Relaxed structures from a DFT study of Sb on Mo's site at the 1/2⟨111⟩ edge dislocation in Mo (Im-3m)

They can include metastable forms and reference structures, such as a clean host or a free molecule. Learned potentials proposed many of the starting structures, and made any amorphous part.

The defect in the dipole's cell (Mo608Sb), relaxed in PBEsol with the first 430 atoms held:
609
Lattice="39.4671 0 0 0.48 30.9928 -2.5555 0 0 7.6665" pbc="T T T"
Mo 0.737 15.525 -1.279
Mo 19.166 15.548 -1.276
Mo 3.352 15.666 -1.283
Mo 16.553 15.688 -1.271
Mo 5.978 15.79 -1.285
Mo 13.926 15.808 -1.269
Mo 8.623 15.868 -1.281
Mo 11.278 15.875 -1.274
Mo 19.305 20.083 -1.265
Mo 3.249 20.169 -1.292
Mo 16.651 20.191 -1.264
Mo 5.921 20.255 -1.288
Mo 8.605 20.305 -1.281
Mo 11.294 20.31 -1.274
Mo 13.979 20.27 -1.267
Mo 3.116 24.606 -1.279
Mo 16.776 24.633 -1.279
Mo 5.853 24.684 -1.278
Mo 8.585 24.732 -1.278
Mo 11.314 24.739 -1.277
Mo 14.043 24.704 -1.277
Mo 19.711 28.874 -1.284
Mo 2.982 28.958 -1.275
Mo 16.897 29.002 -1.282
Mo 5.782 29.067 -1.276
Mo 8.563 29.141 -1.276
Mo 14.105 29.103 -1.283
Mo 11.332 29.156 -1.281
Mo 7.921 9.15 -0.061
Mo 0.536 0.027 -0.001
Mo 17.433 0.123 -0.001
Mo 3.369 0.162 -0.002
Mo 6.193 0.287 -0.003
Mo 14.602 0.259 -0.001
Mo 8.998 0.365 -0.001
Mo 11.792 0.355 -0.001
Mo 26 4.092 0.002
Mo 28.751 4.053 -0.001
Mo 31.499 4.063 -0.003
Mo 34.255 4.121 -0.004
Mo 23.237 4.174 0.003
Mo 37.024 4.211 -0.005
Mo 0.342 4.321 -0.009
Mo 20.457 4.281 0.006
Mo 3.151 4.448 -0.015
Mo 17.654 4.41 0.012
Mo 6.005 4.602 -0.018
Mo 14.806 4.567 0.015
Mo 11.882 4.737 0
Mo 8.942 4.756 -0.001
Mo 26.061 8.509 -0.007
Mo 28.769 8.474 -0.003
Mo 31.477 8.481 0.001
Mo 34.185 8.527 0.005
Mo 23.36 8.578 -0.009
Mo 36.887 8.604 0.007
Mo 20.668 8.673 -0.008
Mo 39.581 8.703 0.005
Mo 2.783 8.817 0
Mo 17.996 8.785 -0.003
Mo 15.368 8.926 0.015
Mo 5.402 8.957 -0.021
Mo 10.372 9.237 0.008
Mo 28.786 12.909 -0.006
Mo 31.459 12.915 0.003
Mo 26.12 12.958 -0.013
Mo 34.122 12.977 0.009
Mo 23.472 13.054 -0.015
Mo 36.768 13.08 0.011
Mo 20.845 13.179 -0.012
Mo 39.395 13.207 0.009
Mo 2.541 13.349 0.006
Mo 18.233 13.32 -0.008
Mo 5.145 13.5 0.004
Mo 15.631 13.474 -0.004
Mo 7.76 13.626 0.002
Mo 13.021 13.609 -0.001
Mo 10.391 13.67 0
Mo 20.969 17.727 0.007
Mo 39.271 17.75 -0.011
Mo 2.426 17.883 -0.013
Mo 18.353 17.864 0.012
Mo 5.066 17.995 -0.012
Mo 15.719 17.981 0.014
Mo 7.724 18.072 -0.007
Mo 10.396 18.096 0.002
Mo 13.065 18.064 0.01
Mo 2.286 22.367 -0.008
Mo 15.813 22.448 0.007
Mo 18.508 22.36 0.006
Mo 4.986 22.452 -0.007
Mo 7.693 22.509 -0.004
Mo 10.401 22.529 0.001
Mo 13.109 22.507 0.004
Mo 2.124 26.756 0.004
Mo 18.688 26.756 -0.007
Mo 4.898 26.854 0.002
Mo 7.657 26.924 0.001
Mo 10.407 26.95 0
Mo 13.156 26.926 -0.003
Mo 15.914 26.857 -0.004
Mo 21.696 30.924 -0.001
Mo 12.836 9.119 0.058
Mo 4.847 6.682 1.25
Mo 7.726 6.818 1.226
Mo 22.242 2.038 1.281
Mo 36.157 2.006 1.274
Mo 38.969 2.127 1.272
Mo 19.421 2.17 1.283
Mo 2.33 2.26 1.269
Mo 16.58 2.319 1.285
Mo 5.179 2.408 1.269
Mo 8.033 2.543 1.271
Mo 13.721 2.477 1.281
Mo 10.875 2.571 1.279
Mo 25.12 6.316 1.276
Mo 27.85 6.268 1.276
Mo 30.578 6.262 1.276
Mo 33.309 6.298 1.277
Mo 22.385 6.396 1.278
Mo 36.044 6.367 1.277
Mo 19.643 6.496 1.283
Mo 38.785 6.46 1.275
Mo 2.066 6.567 1.267
Mo 16.886 6.612 1.296
Mo 14.068 6.742 1.31
Mo 11.056 6.852 1.3
Mo 27.882 10.699 1.27
Mo 30.571 10.69 1.277
Mo 33.258 10.725 1.284
Mo 22.534 10.842 1.262
Mo 25.2 10.752 1.264
Mo 35.934 10.801 1.29
Mo 38.594 10.906 1.29
Mo 1.764 11.03 1.288
Mo 19.887 10.957 1.265
Mo 17.268 11.093 1.27
Mo 4.369 11.178 1.281
Mo 14.681 11.264 1.281
Mo 6.945 11.353 1.271
Mo 12.107 11.42 1.286
Mo 9.524 11.462 1.274
Mo 22.646 15.356 1.27
Mo 38.463 15.43 1.279
Mo 20.036 15.499 1.276
Mo 1.608 15.573 1.275
Mo 17.425 15.642 1.284
Mo 4.225 15.71 1.271
Mo 6.857 15.822 1.271
Mo 14.804 15.772 1.287
Mo 9.509 15.879 1.276
Mo 12.163 15.86 1.284
Mo 1.477 20.097 1.264
Mo 4.138 20.201 1.263
Mo 14.872 20.248 1.29
Mo 17.538 20.157 1.291
Mo 6.814 20.276 1.27
Mo 9.502 20.311 1.276
Mo 12.19 20.302 1.284
Mo 4.029 24.635 1.277
Mo 17.689 24.604 1.276
Mo 6.765 24.704 1.276
Mo 9.495 24.739 1.278
Mo 12.223 24.732 1.278
Mo 14.953 24.684 1.278
Mo 1.106 28.876 1.282
Mo 3.917 28.997 1.28
Mo 17.833 28.961 1.272
Mo 6.712 29.097 1.28
Mo 12.255 29.145 1.275
Mo 15.033 29.074 1.272
Mo 9.486 29.154 1.278
Mo 37.95 4.246 2.55
Mo 1.275 4.361 2.545
Mo 4.096 4.495 2.539
Mo 6.971 4.659 2.537
Mo 26.964 8.493 2.55
Mo 21.564 8.639 2.547
Mo 24.26 8.552 2.547
Mo 6.254 9.014 2.521
Mo 8.748 9.203 2.507
Mo 27.007 12.936 2.544
Mo 24.353 13.019 2.54
Mo 21.718 13.135 2.542
Mo 19.102 13.271 2.546
Mo 0.676 17.796 2.544
Mo 3.303 17.923 2.542
Mo 5.95 18.025 2.544
Mo 3.185 22.398 2.547
Mo 5.887 22.475 2.549
Mo 19.617 26.718 2.547
Mo 1.48 0.072 2.554
Mo 18.378 0.075 2.554
Mo 4.312 0.206 2.554
Mo 15.544 0.216 2.554
Mo 7.13 0.321 2.553
Mo 12.727 0.331 2.556
Mo 9.93 0.373 2.554
Mo 24.16 4.143 2.558
Mo 26.917 4.074 2.557
Mo 29.666 4.051 2.554
Mo 32.417 4.078 2.552
Mo 35.176 4.148 2.552
Mo 21.386 4.243 2.561
Mo 18.592 4.365 2.566
Mo 15.761 4.51 2.57
Mo 12.871 4.684 2.567
Mo 9.923 4.78 2.555
Mo 29.671 8.472 2.554
Mo 32.38 8.492 2.558
Mo 35.087 8.55 2.561
Mo 37.787 8.635 2.562
Mo 1.008 8.739 2.56
Mo 18.882 8.746 2.551
Mo 3.665 8.86 2.552
Mo 16.235 8.876 2.562
Mo 13.665 9.045 2.599
Mo 11.18 9.222 2.593
Mo 29.677 12.905 2.552
Mo 32.348 12.93 2.561
Mo 35.006 13.008 2.566
Mo 37.646 13.12 2.566
Mo 0.801 13.253 2.564
Mo 3.409 13.399 2.561
Mo 16.498 13.422 2.551
Mo 6.015 13.547 2.559
Mo 13.892 13.569 2.553
Mo 8.635 13.652 2.557
Mo 11.269 13.661 2.556
Mo 19.227 17.82 2.566
Mo 16.6 17.945 2.569
Mo 13.952 18.041 2.567
Mo 8.614 18.086 2.55
Mo 11.287 18.092 2.56
Mo 19.405 22.326 2.561
Mo 16.712 22.421 2.562
Mo 8.596 22.52 2.553
Mo 11.304 22.526 2.557
Mo 14.012 22.491 2.56
Mo 3.05 26.791 2.558
Mo 16.837 26.826 2.55
Mo 5.819 26.882 2.557
Mo 8.574 26.938 2.556
Mo 11.323 26.948 2.554
Mo 14.074 26.907 2.552
Mo 39.539 30.976 2.555
Mo 23.177 1.997 3.836
Mo 37.092 2.045 3.829
Mo 20.364 2.124 3.837
Mo 0.443 2.17 3.827
Mo 3.277 2.308 3.824
Mo 17.53 2.267 3.84
Mo 14.674 2.425 3.839
Mo 6.132 2.458 3.825
Mo 8.98 2.568 3.826
Mo 11.822 2.555 3.837
Mo 26.031 6.296 3.831
Mo 28.759 6.262 3.831
Mo 31.488 6.269 3.831
Mo 34.22 6.318 3.832
Mo 23.297 6.366 3.832
Mo 36.957 6.397 3.832
Mo 0.233 6.494 3.828
Mo 20.558 6.461 3.835
Mo 2.987 6.605 3.816
Mo 17.809 6.572 3.845
Mo 5.788 6.724 3.801
Mo 8.73 6.847 3.791
Mo 26.093 10.73 3.821
Mo 28.778 10.691 3.827
Mo 31.467 10.697 3.834
Mo 34.152 10.747 3.842
Mo 23.421 10.809 3.817
Mo 36.823 10.834 3.845
Mo 20.767 10.916 3.819
Mo 39.476 10.945 3.845
Mo 18.138 11.045 3.824
Mo 2.636 11.076 3.842
Mo 5.231 11.236 3.833
Mo 15.54 11.203 3.832
Mo 7.805 11.399 3.826
Mo 12.967 11.376 3.841
Mo 10.387 11.468 3.835
Mo 23.518 15.311 3.824
Mo 36.719 15.337 3.837
Mo 20.905 15.451 3.829
Mo 39.334 15.478 3.833
Mo 2.48 15.62 3.828
Mo 18.296 15.595 3.837
Mo 15.679 15.732 3.841
Mo 5.101 15.752 3.825
Mo 7.739 15.848 3.828
Mo 13.045 15.837 3.841
Mo 10.394 15.881 3.835
Mo 2.362 20.134 3.819
Mo 18.423 20.121 3.846
Mo 5.028 20.23 3.821
Mo 15.762 20.221 3.846
Mo 7.709 20.293 3.827
Mo 10.398 20.313 3.834
Mo 13.085 20.288 3.841
Mo 2.202 24.575 3.833
Mo 18.602 24.572 3.83
Mo 4.942 24.661 3.832
Mo 7.675 24.72 3.832
Mo 10.405 24.741 3.833
Mo 13.133 24.72 3.833
Mo 15.864 24.66 3.832
Mo 2.045 28.918 3.836
Mo 18.771 28.919 3.827
Mo 4.851 29.034 3.835
Mo 15.964 29.04 3.828
Mo 7.638 29.122 3.835
Mo 13.179 29.128 3.829
Mo 10.409 29.159 3.832
Mo 15.018 6.695 3.86
Mo 12.106 6.833 3.881
Mo 19.324 0.027 5.11
Mo 2.425 0.117 5.11
Mo 5.254 0.248 5.109
Mo 16.488 0.17 5.109
Mo 8.065 0.348 5.109
Mo 13.663 0.298 5.111
Mo 10.86 0.369 5.109
Mo 25.081 4.116 5.113
Mo 27.834 4.061 5.111
Mo 30.582 4.054 5.108
Mo 33.335 4.097 5.107
Mo 22.313 4.207 5.115
Mo 36.099 4.179 5.106
Mo 19.526 4.322 5.119
Mo 38.878 4.283 5.103
Mo 2.211 4.403 5.099
Mo 5.047 4.546 5.093
Mo 16.71 4.458 5.126
Mo 13.843 4.626 5.127
Mo 7.948 4.712 5.099
Mo 10.895 4.772 5.108
Mo 25.16 8.528 5.103
Mo 27.866 8.482 5.106
Mo 30.574 8.474 5.11
Mo 33.283 8.508 5.114
Mo 22.462 8.607 5.102
Mo 35.988 8.576 5.117
Mo 19.774 8.708 5.104
Mo 38.685 8.668 5.117
Mo 1.898 8.776 5.114
Mo 17.114 8.829 5.112
Mo 4.54 8.907 5.101
Mo 14.512 8.981 5.139
Mo 7.095 9.082 5.061
Mo 9.574 9.234 5.087
Mo 27.895 12.919 5.101
Mo 30.568 12.907 5.111
Mo 25.235 12.986 5.096
Mo 33.236 12.951 5.118
Mo 35.888 13.042 5.121
Mo 22.594 13.093 5.096
Mo 19.972 13.224 5.099
Mo 38.521 13.163 5.121
Mo 1.672 13.3 5.119
Mo 4.277 13.45 5.115
Mo 17.365 13.37 5.104
Mo 14.762 13.523 5.107
Mo 6.886 13.59 5.114
Mo 12.146 13.64 5.111
Mo 9.513 13.667 5.112
Mo 1.55 17.84 5.099
Mo 20.099 17.774 5.12
Mo 17.478 17.906 5.124
Mo 4.184 17.96 5.098
Mo 14.837 18.013 5.123
Mo 6.836 18.051 5.101
Mo 9.504 18.094 5.109
Mo 12.177 18.081 5.118
Mo 1.388 22.334 5.103
Mo 4.085 22.426 5.103
Mo 17.611 22.392 5.118
Mo 6.79 22.494 5.105
Mo 9.499 22.527 5.11
Mo 12.207 22.519 5.113
Mo 14.913 22.471 5.117
Mo 3.974 26.824 5.113
Mo 17.761 26.792 5.105
Mo 6.739 26.905 5.112
Mo 9.491 26.947 5.111
Mo 12.239 26.94 5.108
Mo 14.993 26.884 5.107
Mo 20.75 30.972 5.11
Mo 12.011 9.179 5.168
Mo 6.746 6.771 6.35
Mo 21.304 2.08 6.392
Mo 38.03 2.085 6.383
Mo 1.385 2.214 6.382
Mo 18.477 2.218 6.394
Mo 4.227 2.357 6.38
Mo 15.628 2.372 6.396
Mo 7.084 2.505 6.384
Mo 12.77 2.521 6.391
Mo 9.927 2.575 6.386
Mo 24.209 6.34 6.387
Mo 26.94 6.28 6.386
Mo 29.668 6.26 6.387
Mo 32.398 6.281 6.387
Mo 35.132 6.341 6.387
Mo 21.472 6.427 6.389
Mo 37.871 6.428 6.387
Mo 1.149 6.53 6.381
Mo 18.727 6.533 6.397
Mo 3.913 6.644 6.367
Mo 15.956 6.653 6.412
Mo 13.098 6.794 6.433
Mo 9.837 6.851 6.375
Mo 26.987 10.712 6.378
Mo 29.674 10.688 6.385
Mo 32.363 10.709 6.392
Mo 24.31 10.779 6.374
Mo 35.044 10.772 6.399
Mo 21.649 10.878 6.373
Mo 37.71 10.868 6.401
Mo 0.888 10.987 6.401
Mo 19.011 11 6.377
Mo 3.505 11.125 6.396
Mo 16.403 11.146 6.383
Mo 6.089 11.297 6.385
Mo 13.826 11.325 6.396
Mo 8.665 11.438 6.381
Mo 11.248 11.452 6.396
Mo 21.775 15.403 6.383
Mo 37.592 15.383 6.391
Mo 29.693 19.526 -1.281
Mo 27.109 19.629 -1.291
Mo 32.272 19.594 -1.269
Mo 24.531 19.796 -1.275
Mo 34.848 19.758 -1.28
Mo 37.444 19.922 -1.289
Mo 21.933 19.951 -1.268
Mo 0.599 20.057 -1.293
Mo 27.888 24.163 -1.31
Mo 25.033 24.305 -1.295
Mo 22.257 24.427 -1.292
Mo 37.095 24.396 -1.267
Mo 19.512 24.537 -1.281
Mo 39.842 24.509 -1.276
Mo 31.094 28.434 -1.272
Mo 28.236 28.461 -1.276
Mo 33.936 28.536 -1.279
Mo 25.387 28.588 -1.285
Mo 22.538 28.736 -1.286
Mo 36.801 28.698 -1.272
Mo 39.632 28.833 -1.274
Mo 31.404 24.128 -1.225
Mo 34.298 24.269 -1.248
Mo 28.801 17.337 -0.002
Mo 31.44 17.344 -0.002
Mo 26.179 17.43 0.001
Mo 34.061 17.448 -0.006
Mo 23.574 17.577 0.004
Mo 36.666 17.599 -0.007
Mo 28.898 21.772 -0.035
Mo 31.34 21.783 0.035
Mo 26.405 21.951 -0.028
Mo 33.837 21.971 0.021
Mo 23.832 22.122 -0.002
Mo 36.42 22.138 -0.003
Mo 21.187 22.251 0.004
Mo 39.07 22.263 -0.008
Mo 30.142 26.213 -0.003
Mo 27.167 26.332 -0.016
Mo 33.115 26.343 0.013
Mo 24.296 26.499 -0.014
Mo 35.983 26.51 0.009
Mo 21.476 26.636 -0.011
Mo 38.802 26.643 0.007
Mo 30.144 30.626 -0.002
Mo 27.342 30.679 0.002
Mo 32.946 30.685 -0.004
Mo 24.526 30.788 0
Mo 35.763 30.797 -0.003
Mo 38.597 30.932 -0.001
Mo 28.888 24.127 1.219
Mo 25.976 24.257 1.242
Mo 30.587 1.849 1.274
Mo 25.038 1.93 1.28
Mo 27.819 1.858 1.279
Mo 33.361 1.903 1.274
Mo 27.909 15.139 1.271
Mo 30.564 15.121 1.276
Mo 25.268 15.227 1.267
Mo 33.214 15.177 1.284
Mo 35.848 15.289 1.283
Mo 30.548 19.529 1.278
Mo 27.969 19.582 1.266
Mo 33.133 19.645 1.286
Mo 25.394 19.738 1.275
Mo 35.712 19.816 1.27
Mo 22.802 19.903 1.285
Mo 20.184 20.041 1.29
Mo 38.314 19.97 1.263
Mo 32.391 24.171 1.306
Mo 35.238 24.316 1.29
Mo 23.174 24.386 1.263
Mo 38.011 24.437 1.287
Mo 1.291 24.542 1.277
Mo 20.428 24.502 1.272
Mo 29.19 28.431 1.269
Mo 26.349 28.526 1.275
Mo 32.049 28.468 1.273
Mo 34.898 28.598 1.281
Mo 23.484 28.689 1.269
Mo 37.746 28.744 1.282
Mo 20.65 28.83 1.271
Mo 34.929 17.497 2.548
Mo 37.535 17.649 2.547
Mo 29.709 21.756 2.546
Mo 27.231 21.883 2.514
Mo 24.697 22.068 2.544
Mo 0.495 22.299 2.547
Mo 28.144 26.273 2.545
Mo 31.168 26.306 2.501
Mo 25.24 26.45 2.534
Mo 22.414 26.591 2.544
Mo 29.681 17.33 2.554
Mo 27.051 17.39 2.555
Mo 32.314 17.37 2.552
Mo 24.44 17.523 2.558
Mo 21.838 17.678 2.562
Mo 32.19 21.814 2.588
Mo 34.694 22.031 2.565
Mo 22.073 22.213 2.56
Mo 37.298 22.184 2.55
Mo 34.083 26.404 2.568
Mo 36.928 26.555 2.566
Mo 39.734 26.683 2.561
Mo 28.28 30.649 2.554
Mo 31.075 30.635 2.553
Mo 25.466 30.746 2.556
Mo 33.88 30.714 2.555
Mo 36.707 30.843 2.553
Mo 22.638 30.879 2.555
Mo 28.744 1.848 3.834
Mo 25.97 1.897 3.835
Mo 31.511 1.861 3.83
Mo 34.293 1.937 3.83
Mo 28.793 15.124 3.827
Mo 31.448 15.131 3.835
Mo 26.145 15.192 3.823
Mo 34.095 15.21 3.839
Mo 28.826 19.546 3.818
Mo 31.416 19.554 3.845
Mo 26.245 19.668 3.825
Mo 33.997 19.686 3.837
Mo 23.668 19.851 3.838
Mo 36.577 19.87 3.824
Mo 21.06 19.997 3.844
Mo 39.189 20.014 3.819
Sb 30.15 24.145 3.827
Mo 26.881 24.202 3.79
Mo 24.112 24.347 3.812
Mo 36.158 24.358 3.85
Mo 21.339 24.465 3.827
Mo 38.931 24.474 3.836
Mo 30.142 28.438 3.833
Mo 27.29 28.493 3.824
Mo 32.995 28.501 3.84
Mo 24.436 28.637 3.825
Mo 35.849 28.647 3.838
Mo 21.592 28.784 3.825
Mo 38.691 28.789 3.838
Mo 33.392 24.212 3.87
Mo 30.56 17.332 5.108
Mo 27.926 17.359 5.11
Mo 33.19 17.404 5.108
Mo 25.31 17.477 5.114
Mo 35.8 17.545 5.105
Mo 22.706 17.626 5.116
Mo 38.403 17.7 5.102
Mo 28.051 21.801 5.075
Mo 30.529 21.759 5.123
Mo 33.012 21.899 5.147
Mo 25.553 22.014 5.095
Mo 35.553 22.084 5.117
Mo 22.955 22.169 5.112
Mo 38.183 22.226 5.103
Mo 20.296 22.289 5.117
Mo 32.139 26.281 5.12
Mo 26.198 26.392 5.095
Mo 23.351 26.546 5.096
Mo 35.04 26.462 5.128
Mo 37.864 26.599 5.118
Mo 1.198 26.721 5.115
Mo 20.543 26.678 5.102
Mo 29.212 30.633 5.11
Mo 26.408 30.707 5.109
Mo 32.007 30.653 5.11
Mo 23.581 30.835 5.111
Mo 34.823 30.754 5.109
Mo 37.651 30.886 5.109
Mo 29.116 26.3 5.161
Mo 29.665 1.843 6.388
Mo 26.894 1.875 6.391
Mo 32.436 1.88 6.384
Mo 24.109 1.963 6.39
Mo 35.223 1.969 6.386
Mo 29.678 15.118 6.386
Mo 32.332 15.15 6.392
Mo 27.026 15.162 6.378
Mo 34.972 15.247 6.396
Mo 24.392 15.266 6.379
